Relaxed structures: Pm-3m Ca3SnO(100) on R-3c AlF3(01-12)

2 cells of Ca3SnO(100) on 2 of AlF3(01-12), with [001] along [01-1-1]; the film is strained by +3.9% and −0.3% in the plane and −0.9% along its normal. The learned potential PET-MAD placed the film on the substrate, for up to three pairs of terminations. DFT then relaxed up to 6 Å on each side of the interface, with the rest of the substrate held and the rest of the film rigid, and the same atoms of each slab alone.

The interface (24 Al, 30 Ca, 72 F, 10 O and 10 Sn atoms), relaxed in r2SCAN+rVV10:
146
Lattice="0 4.9969 0 -9.5902 0 0 0 0 60.48" pbc="T T F"
F -5.279 1.122 7.559
F -0.484 1.122 7.559
F -8.072 2.048 8.94
F -3.277 2.048 8.94
F -8.485 4.502 8.885
F -3.69 4.502 8.885
Al -9.556 0.986 9.141
Al -4.761 0.986 9.141
Al -7.197 3.463 9.489
Al -2.402 3.463 9.489
F -6.164 4.879 9.602
F -1.369 4.879 9.602
F -5.74 2.482 9.651
F -0.945 2.482 9.651
F -9.123 0.884 10.994
F -4.327 0.884 10.994
F -7.738 3.39 11.134
F -2.943 3.39 11.134
F -6.238 1.811 12.435
F -1.443 1.811 12.435
F -5.755 4.304 12.432
F -0.96 4.304 12.432
Al -9.583 0.793 12.754
Al -4.788 0.793 12.754
Al -7.188 3.288 12.834
Al -2.393 3.288 12.834
F -8.634 2.273 13.151
F -3.839 2.273 13.151
F -8.149 4.771 13.151
F -3.354 4.771 13.151
F -5.28 0.692 14.531
F -0.484 0.692 14.531
F -6.708 3.191 14.531
F -1.913 3.191 14.531
F -8.149 1.61 15.91
F -3.354 1.61 15.91
F -8.634 4.108 15.91
F -3.839 4.108 15.91
Al -4.795 0.593 16.259
Al 0 0.593 16.259
Al -7.193 3.092 16.259
Al -2.398 3.092 16.259
F -5.752 2.075 16.608
F -0.957 2.075 16.608
F -6.236 4.573 16.608
F -1.441 4.573 16.608
F -9.106 0.494 17.988
F -4.311 0.494 17.988
F -7.677 2.993 17.988
F -2.882 2.993 17.988
F -6.236 1.412 19.367
F -1.441 1.412 19.367
F -5.752 3.911 19.367
F -0.957 3.911 19.367
Al -4.795 0.395 19.716
Al 0 0.395 19.716
Al -7.193 2.894 19.716
Al -2.398 2.894 19.716
F -8.634 1.877 20.066
F -3.839 1.877 20.066
F -8.149 4.376 20.066
F -3.354 4.376 20.066
F -5.28 0.297 21.445
F -0.484 0.297 21.445
F -6.708 2.795 21.445
F -1.913 2.795 21.445
F -8.135 1.203 22.803
F -3.352 1.211 22.84
F -8.643 3.695 22.796
F -3.833 3.708 22.858
Al -9.578 0.19 23.132
Al -4.801 0.196 23.219
Al -7.197 2.694 23.177
Al -2.39 2.687 23.183
F -5.766 1.692 23.535
F -0.929 1.668 23.517
F -6.266 4.18 23.523
F -1.415 4.172 23.537
F -9.027 0.083 24.85
F -4.358 0.102 24.937
F -7.768 2.605 24.918
F -2.786 2.55 24.919
F -6.343 0.933 26.192
F -5.788 3.482 26.198
F -1.422 0.952 26.368
F -0.903 3.494 26.366
Al -9.556 4.97 26.49
Al -7.17 2.456 26.62
Al -2.406 2.48 26.676
Al -4.876 4.977 26.782
F -3.952 1.554 26.923
F -3.342 4.002 26.892
F -8.665 1.392 27.078
F -8.195 3.966 27.106
F -6.629 2.288 28.259
F -2.169 2.391 28.366
O -5.232 4.818 28.502
Ca -4.381 2.77 29.208
Ca -7.21 0.222 29.398
Sn -7.453 2.73 31.607
Ca -0.598 0.229 31.68
Ca -4.849 0.215 31.866
Sn -2.75 2.732 31.968
Ca -7.534 0.224 34.004
O -0.319 0.224 34.089
Ca -0.309 2.722 34.099
O -5.134 0.227 34.158
Ca -2.704 0.224 34.244
Ca -5.147 2.721 34.179
Ca -5.124 0.22 36.516
Ca -0.329 0.22 36.516
Sn -7.521 2.718 36.516
Sn -2.726 2.718 36.516
Ca -7.521 0.22 38.899
O -5.124 0.22 38.899
Ca -2.726 0.22 38.899
O -0.329 0.22 38.899
Ca -5.124 2.718 38.899
Ca -0.329 2.718 38.899
Ca -5.124 0.22 41.283
Ca -0.329 0.22 41.283
Sn -7.521 2.718 41.283
Sn -2.726 2.718 41.283
Ca -7.521 0.22 43.667
O -5.124 0.22 43.667
Ca -2.726 0.22 43.667
O -0.329 0.22 43.667
Ca -5.124 2.718 43.667
Ca -0.329 2.718 43.667
Ca -5.124 0.22 46.051
Ca -0.329 0.22 46.051
Sn -7.521 2.718 46.051
Sn -2.726 2.718 46.051
Ca -7.527 0.221 48.299
O -0.348 0.218 48.387
Ca -5.101 2.72 48.444
Ca -0.354 2.72 48.409
O -5.116 0.217 48.465
Ca -2.722 0.223 48.559
Sn -7.507 2.717 50.598
Ca -9.586 0.217 50.789
Ca -5.429 0.217 50.827
Sn -2.737 2.724 50.966
Ca -2.515 0.227 52.984
O -0.416 0.237 53.017
Ca -9.545 2.708 52.984

The strained slab of Pm-3m Ca3SnO(100) alone (30 Ca, 10 O and 10 Sn atoms), relaxed in r2SCAN+rVV10:
50
Lattice="0 4.9969 0 -9.5902 0 0 0 0 38.4" pbc="T T F"
Ca -4.789 2.745 7.506
O -5.272 4.983 7.47
Ca -7.36 0.117 7.557
Sn -7.612 2.614 9.542
Ca -4.843 0.172 9.684
Ca -0.675 0.151 9.664
Sn -2.746 2.653 9.874
Ca -7.572 0.144 11.922
O -0.376 0.143 12.036
Ca -0.373 2.645 12.043
O -5.187 0.146 12.085
Ca -5.185 2.651 12.063
Ca -2.777 0.147 12.173
Ca -5.176 0.147 14.432
Ca -0.381 0.147 14.432
Sn -7.574 2.645 14.432
Sn -2.779 2.645 14.432
Ca -7.574 0.147 16.816
O -5.176 0.147 16.816
Ca -2.779 0.147 16.816
O -0.381 0.147 16.816
Ca -5.176 2.645 16.816
Ca -0.381 2.645 16.816
Ca -5.176 0.147 19.2
Ca -0.381 0.147 19.2
Sn -7.574 2.645 19.2
Sn -2.779 2.645 19.2
Ca -7.574 0.147 21.584
O -5.176 0.147 21.584
Ca -2.779 0.147 21.584
O -0.381 0.147 21.584
Ca -5.176 2.645 21.584
Ca -0.381 2.645 21.584
Ca -5.176 0.147 23.968
Ca -0.381 0.147 23.968
Sn -7.574 2.645 23.968
Sn -2.779 2.645 23.968
Ca -7.579 0.148 26.216
O -0.401 0.145 26.304
Ca -0.407 2.647 26.325
O -5.168 0.144 26.382
Ca -5.153 2.647 26.361
Ca -2.775 0.15 26.475
Sn -7.559 2.644 28.514
Ca -5.482 0.144 28.743
Ca -0.048 0.144 28.706
Sn -2.789 2.652 28.882
Ca -2.568 0.154 30.9
O -0.469 0.164 30.933
Ca -0.008 2.635 30.901
